Relaxed surfaces of HfTaN2 (Pbcm)

Miller indices refer to the conventional cell with roughly a = 6.1 Å, b = 5.3 Å, c = 5.5 Å. A slab's termination, or an adsorbate's site, needn't be the most stable one. Unless it was free, the lattice is the bulk crystal's, which may come from another functional.

A (010) slab (8 Hf, 16 N and 8 Ta atoms), relaxed in r2SCAN:
32
Lattice="5.5176 0 0 0 6.0957 0 0 0 24.6688" pbc="T T F"
Hf 1.379 5.325 7.671
Ta 1.379 2.292 7.812
N 0.006 0.801 8.317
N 2.753 0.801 8.317
N 0.009 3.774 8.354
N 2.75 3.774 8.354
Ta 4.138 2.295 9.178
Hf 4.138 5.33 9.155
Hf 1.379 0.754 10.212
Ta 1.379 3.814 10.232
N 2.768 2.325 11.007
N 5.509 2.325 11.007
N 2.764 5.294 11.01
N 5.512 5.294 11.01
Hf 4.138 0.771 11.845
Ta 4.138 3.793 11.827
Ta 1.379 2.303 12.842
Hf 1.379 5.325 12.824
N 0.005 0.802 13.659
N 2.753 0.802 13.659
N 0.009 3.771 13.662
N 2.75 3.771 13.662
Ta 4.138 2.282 14.437
Hf 4.138 5.342 14.457
Hf 1.379 0.765 15.514
Ta 1.379 3.801 15.491
N 2.768 2.321 16.315
N 5.509 2.321 16.315
N 2.765 5.295 16.352
N 5.512 5.295 16.352
Ta 4.138 3.803 16.857
Hf 4.138 0.771 16.998

A (210) slab (16 Hf, 32 N and 16 Ta atoms), relaxed in r2SCAN:
64
Lattice="5.5176 0 0 0 12.1679 0 0 0 24.7194" pbc="T T F"
Hf 4.138 3.06 7.689
Hf 4.138 6.125 7.703
Ta 4.138 0.002 7.799
Ta 4.138 9.142 7.835
N 2.783 1.509 8.311
N 5.493 1.509 8.311
N 2.77 10.622 8.335
N 5.506 10.622 8.335
N 2.763 4.625 8.383
N 5.513 4.625 8.383
N 0.011 7.639 8.405
N 2.748 7.639 8.405
Hf 1.379 0.015 9.161
Hf 1.379 3.074 9.177
Ta 1.379 6.101 9.226
Ta 1.379 9.122 9.209
Hf 4.138 1.56 10.245
Ta 4.138 4.584 10.221
Ta 4.138 7.591 10.225
Hf 4.138 10.672 10.251
N 0.01 6.076 10.992
N 2.748 6.076 10.992
N 0.01 9.122 10.999
N 2.749 9.122 10.999
N 0.007 0.042 11.08
N 2.751 0.042 11.08
N 0.01 3.082 11.06
N 2.749 3.082 11.06
Ta 1.379 4.561 11.842
Ta 1.379 1.538 11.885
Hf 1.379 7.632 11.862
Hf 1.379 10.68 11.9
Ta 4.138 3.066 12.835
Hf 4.138 6.092 12.819
Ta 4.138 0.043 12.877
Hf 4.138 9.14 12.857
N 2.766 4.562 13.639
N 5.51 4.562 13.639
N 2.769 1.522 13.66
N 5.508 1.522 13.66
N 2.769 7.65 13.72
N 5.508 7.65 13.72
N 2.769 10.696 13.728
N 5.507 10.696 13.728
Ta 1.379 0.02 14.498
Hf 1.379 3.044 14.475
Hf 1.379 6.1 14.468
Ta 1.379 9.181 14.495
Hf 4.138 1.53 15.542
Ta 4.138 7.65 15.511
Ta 4.138 10.671 15.493
Hf 4.138 4.589 15.559
N 2.77 9.133 16.314
N 5.506 9.133 16.314
N 0.004 12.146 16.337
N 2.755 12.146 16.337
N 0.024 3.096 16.408
N 2.734 3.096 16.408
N 0.011 6.15 16.385
N 2.747 6.15 16.385
Ta 1.379 4.602 16.92
Ta 1.379 7.63 16.885
Hf 1.379 1.544 17.03
Hf 1.379 10.646 17.016

A (100) slab (8 Hf, 16 N and 8 Ta atoms), relaxed in r2SCAN:
32
Lattice="5.2655 0 0 0 5.5176 0 0 0 25.6349" pbc="T T F"
Hf 0.211 1.379 7.532
Hf 2.422 4.138 7.532
N 3.949 0 7.671
N 3.949 2.759 7.671
N 1.316 0 8.966
Ta 3.05 1.379 9.045
N 1.316 2.759 8.966
Ta 4.848 4.138 9.045
N 3.949 0 10.508
Ta 0.462 1.379 10.5
N 3.949 2.759 10.508
Ta 2.171 4.138 10.5
N 1.316 0 12.012
Hf 3.061 1.379 12.036
N 1.316 2.759 12.012
Hf 4.837 4.138 12.036
N 3.949 0 13.622
Hf 0.428 1.379 13.599
N 3.949 2.759 13.622
Hf 2.205 4.138 13.599
N 1.316 0 15.127
Ta 3.094 1.379 15.135
N 1.316 2.759 15.127
Ta 4.804 4.138 15.135
Ta 0.417 1.379 16.59
Ta 2.216 4.138 16.59
N 3.949 0 16.669
N 3.949 2.759 16.669
N 1.316 0 17.964
N 1.316 2.759 17.964
Hf 2.843 1.379 18.103
Hf 5.055 4.138 18.103

A (110) slab (12 Hf, 24 N and 12 Ta atoms), relaxed in r2SCAN:
48
Lattice="5.5176 0 0 0 8.055 0 0 0 26.5891" pbc="T T F"
Hf 4.138 7.37 7.666
N 0.039 0.816 7.97
N 2.72 0.816 7.97
Ta 1.379 2.27 8.245
Hf 4.138 4.482 8.56
N 2.773 6.119 8.809
N 5.503 6.119 8.809
Ta 1.379 7.69 9.204
Ta 4.138 1.461 9.464
N 0.005 3.155 9.702
N 2.754 3.155 9.702
Hf 1.379 4.916 10.051
Ta 4.138 6.661 10.549
N 0.001 0.273 10.805
N 2.758 0.273 10.805
Hf 1.379 2.016 11.148
Hf 4.138 3.773 11.47
N 0.007 5.507 11.824
N 2.752 5.507 11.824
Ta 1.379 7.167 12.131
Hf 4.138 0.88 12.462
N 0 2.647 12.821
N 2.758 2.647 12.821
Ta 1.379 4.348 13.115
Ta 4.138 6.049 13.474
N 0 7.75 13.768
N 2.759 7.75 13.768
Hf 1.379 1.462 14.127
Ta 4.138 3.23 14.458
N 2.765 4.889 14.765
N 5.511 4.889 14.765
Hf 1.379 6.623 15.119
Hf 4.138 0.325 15.441
N -0.001 2.069 15.784
N 2.759 2.069 15.784
Ta 1.379 3.736 16.04
Hf 4.138 5.481 16.539
N 2.763 7.241 16.887
N 5.513 7.241 16.887
Ta 1.379 0.881 17.125
Ta 4.138 2.707 17.385
N 0.014 4.278 17.78
N 2.745 4.278 17.78
Hf 1.379 5.915 18.029
Ta 4.138 0.072 18.344
N 2.798 1.525 18.619
N 5.479 1.525 18.619
Hf 1.379 3.027 18.923
